Relaxed structures: P4/mmm MnIr(112) on P-4m2 HgCdTe2(112) [zincblende (110)]

3 cells of MnIr(112) on 1 of HgCdTe2(112), with [20-1] along [1-10]; the film is strained by +1.0% and −2.3% in the plane and +0.7% along its normal. The learned potential PET-MAD placed the film on the substrate, for up to three pairs of terminations. DFT then relaxed up to 6 Å on each side of the interface, with the rest of the substrate held and the rest of the film rigid, and the same atoms of each slab alone.

The strained slab of P4/mmm MnIr(112) alone (27 Ir and 27 Mn atoms), relaxed in r2SCAN+rVV10:
54
Lattice="6.518 0 0 0 9.2441 0 0 0 24" pbc="T T F"
Mn 1.464 2.514 6.683
Mn 5.81 5.596 6.683
Mn 3.637 8.677 6.683
Ir 5.825 0.984 6.84
Ir 3.653 4.065 6.84
Ir 1.48 7.147 6.84
Mn 1.417 0.171 8.036
Ir 3.593 1.712 7.994
Mn 5.762 3.252 8.036
Ir 1.42 4.793 7.994
Mn 3.59 6.333 8.036
Ir 5.766 7.874 7.994
Mn 5.684 0.882 9.373
Ir 1.342 2.425 9.363
Mn 3.511 3.964 9.373
Ir 5.687 5.506 9.363
Mn 1.339 7.045 9.373
Ir 3.514 8.588 9.363
Ir 1.276 0.068 10.699
Mn 3.439 1.602 10.67
Ir 5.621 3.149 10.699
Mn 1.266 4.684 10.67
Ir 3.448 6.23 10.699
Mn 5.612 7.765 10.67
Ir 5.548 0.787 12
Mn 1.203 2.327 12
Ir 3.376 3.868 12
Mn 5.548 5.409 12
Ir 1.203 6.949 12
Mn 3.376 8.49 12
Ir 3.3 1.503 13.325
Mn 5.473 3.044 13.325
Ir 1.127 4.585 13.325
Mn 3.3 6.125 13.325
Ir 5.473 7.666 13.325
Mn 1.127 9.207 13.325
Mn 5.397 0.679 14.651
Ir 1.051 2.22 14.651
Mn 3.224 3.76 14.651
Ir 5.397 5.301 14.651
Mn 1.051 6.842 14.651
Ir 3.224 8.383 14.651
Mn 3.148 1.396 15.976
Ir 5.321 2.937 15.976
Mn 0.976 4.477 15.976
Ir 3.148 6.018 15.976
Mn 5.321 7.559 15.976
Ir 0.976 9.099 15.976
Ir 5.245 0.572 17.301
Mn 0.9 2.112 17.301
Ir 3.073 3.653 17.301
Mn 5.245 5.194 17.301
Ir 0.9 6.734 17.301
Mn 3.073 8.275 17.301
